Relaxed crystal structures

Ti2Zn3Sn (P-62m), relaxed in r2SCAN:
{"group": "P-62m", "cell": {"a": 5.043, "c": 4.757}, "sites": [["Ti", "2c", "1/3", "2/3", 0], ["Zn", "3g", 0.4701, 0, 0.5], ["Sn", "1a", 0, 0, 0]]}

Ti2Zn3Sn (P63/mmc), relaxed in r2SCAN:
{"group": "P6_3/mmc", "cell": {"a": 5.052, "c": 8.843}, "sites": [["Ti", "4f", "1/3", "2/3", 0.0698], ["Zn", "6h", 0.8244, 0.6488, 0.25], ["Sn", "2a", 0, 0, 0]]}

Ti2Zn3Sn (Amm2), relaxed in r2SCAN:
{"group": "Amm2", "cell": {"a": 4.033, "b": 3.915, "c": 12.28}, "sites": [["Zn", "2a", 0, 0, -0.0038], ["Zn", "2b", 0.5, 0, 0.4996], ["Ti", "2a", 0, 0, 0.6642], ["Sn", "2b", 0.5, 0, 0.179], ["Ti", "2a", 0, 0, 0.3461], ["Zn", "2b", 0.5, 0, 0.8461]]}

Ti2Zn3Sn (I41md), relaxed in r2SCAN:
{"group": "I4_1md", "cell": {"a": 3.97, "c": 24.614}, "sites": [["Zn", "4a", 0, 0, 0], ["Zn", "4a", 0, 0, 0.5007], ["Ti", "4a", 0, 0, 0.1674], ["Ti", "4a", 0, 0, 0.3258], ["Sn", "4a", 0, 0, 0.66], ["Zn", "4a", 0, 0, 0.8264]]}

Ti2Zn3Sn (Cmmm), relaxed in r2SCAN:
{"group": "Cmmm", "cell": {"a": 12.163, "b": 3.954, "c": 4.061}, "sites": [["Zn", "2a", 0, 0, 0], ["Sn", "2c", 0.5, 0, 0.5], ["Ti", "4g", 0.3368, 0, 0], ["Zn", "4h", 0.1794, 0, 0.5]]}

Ti2Zn3Sn (Pmc21), relaxed in r2SCAN:
{"group": "Pmc2_1", "cell": {"a": 4.015, "b": 8.483, "c": 5.697}, "sites": [["Ti", "2a", 0, 0.0161, 0.2455], ["Zn", "2a", 0, 0.3497, 0.2685], ["Ti", "2a", 0, 0.3333, 0.75], ["Sn", "2b", 0.5, 0.1683, -0.0099], ["Zn", "2b", 0.5, 0.177, 0.4952], ["Zn", "2b", 0.5, 0.506, 0.0006]]}

Ti2Zn3Sn (Pmmm), relaxed in r2SCAN:
{"group": "Pmmm", "cell": {"a": 3.987, "b": 3.965, "c": 12.213}, "sites": [["Ti", "1a", 0, 0, 0], ["Sn", "1f", 0.5, 0.5, 0], ["Ti", "2r", 0, 0.5, 0.1742], ["Zn", "2s", 0.5, 0, 0.1761], ["Zn", "2q", 0, 0, 0.325], ["Zn", "2t", 0.5, 0.5, 0.3269], ["Ti", "1g", 0, 0.5, 0.5], ["Sn", "1d", 0.5, 0, 0.5]]}

Ti2Zn3Sn (Cmcm), relaxed in r2SCAN:
{"group": "Cmcm", "cell": {"a": 3.911, "b": 12.302, "c": 8.048}, "sites": [["Sn", "4c", 0, 0.174, 0.25], ["Zn", "4c", 0, 0.842, 0.25], ["Ti", "8f", 0, 0.6588, -0.0004], ["Zn", "4a", 0, 0, 0], ["Zn", "4c", 0, 0.4945, 0.25]]}

Ti2Zn3Sn (Immm), relaxed in r2SCAN:
{"group": "Immm", "cell": {"a": 3.912, "b": 8.049, "c": 12.298}, "sites": [["Sn", "4i", 0, 0, 0.173], ["Zn", "4j", 0.5, 0, 0.3401], ["Ti", "8l", 0, 0.2481, 0.3412], ["Zn", "4g", 0, 0.2665, 0], ["Zn", "2b", 0, 0.5, 0.5], ["Zn", "2c", 0.5, 0.5, 0]]}

Ti2Zn3Ge (Cmcm), relaxed in r2SCAN:
{"group": "Cmcm", "cell": {"a": 3.787, "b": 12.191, "c": 7.732}, "sites": [["Ge", "4c", 0, 0.1793, 0.25], ["Zn", "4c", 0, 0.8395, 0.25], ["Ti", "8f", 0, 0.6619, 0.0092], ["Zn", "4a", 0, 0, 0], ["Zn", "4c", 0, 0.4942, 0.25]]}

Ti2Zn3Ge (P63/mmc), relaxed in r2SCAN:
{"group": "P6_3/mmc", "cell": {"a": 4.919, "c": 8.528}, "sites": [["Ti", "4f", "1/3", "2/3", 0.0651], ["Zn", "6h", 0.8276, 0.6552, 0.25], ["Ge", "2a", 0, 0, 0]]}

Ti2Zn3Sn (Pm), relaxed in r2SCAN:
{"group": "Pm", "cell": {"a": 5.673, "b": 4.458, "c": 7.935, "beta": 103.24}, "sites": [["Ti", "1a", 0, 0, 0], ["Sn", "1a", 0.517, 0, 0.0244], ["Ti", "1a", 0.3404, 0, 0.3448], ["Zn", "1a", 0.8633, 0, 0.3571], ["Zn", "1a", 0.2168, 0, 0.6572], ["Zn", "1a", 0.683, 0, 0.6431], ["Ti", "1b", 0.4969, 0.5, 0.7827], ["Sn", "1b", 0.9891, 0.5, 0.789], ["Ti", "1b", 0.8335, 0.5, 0.1467], ["Zn", "1b", 0.3039, 0.5, 0.141], ["Zn", "1b", 0.1473, 0.5, 0.4616], ["Zn", "1b", 0.6337, 0.5, 0.4457]]}

Ti2Zn3Sn (I4/mmm), relaxed in r2SCAN:
{"group": "I4/mmm", "cell": {"a": 5.641, "c": 73.034}, "sites": [["Ti", "8g", 0, 0.5, 0.027], ["Ti", "8g", 0, 0.5, 0.0809], ["Ti", "8g", 0, 0.5, 0.1349], ["Ti", "8g", 0, 0.5, 0.1885], ["Ti", "16m", 0.2488, 0.2488, 0.2206], ["Zn", "4e", 0, 0, 0.2501], ["Zn", "4e", 0, 0, 0.3649], ["Zn", "4e", 0, 0, 0.4192], ["Zn", "4e", 0, 0, 0.473], ["Zn", "8h", 0.2664, 0.2664, 0], ["Zn", "16m", 0.2327, 0.2327, 0.3922], ["Zn", "16m", 0.2339, 0.2339, 0.4461], ["Zn", "16m", 0.2411, 0.2411, 0.3385], ["Sn", "4d", 0, 0.5, 0.25], ["Sn", "4e", 0, 0, 0.0269], ["Sn", "4e", 0, 0, 0.0809], ["Sn", "4e", 0, 0, 0.1341], ["Sn", "4e", 0, 0, 0.1916], ["Sn", "4e", 0, 0, 0.3076]]}

Ti2Zn5Sn (P4/mmm), relaxed in r2SCAN:
{"group": "P4/mmm", "cell": {"a": 5.594, "c": 3.97}, "sites": [["Ti", "2f", 0, 0.5, 0], ["Sn", "1a", 0, 0, 0], ["Zn", "1c", 0.5, 0.5, 0], ["Zn", "4k", 0.2656, 0.2656, 0.5]]}
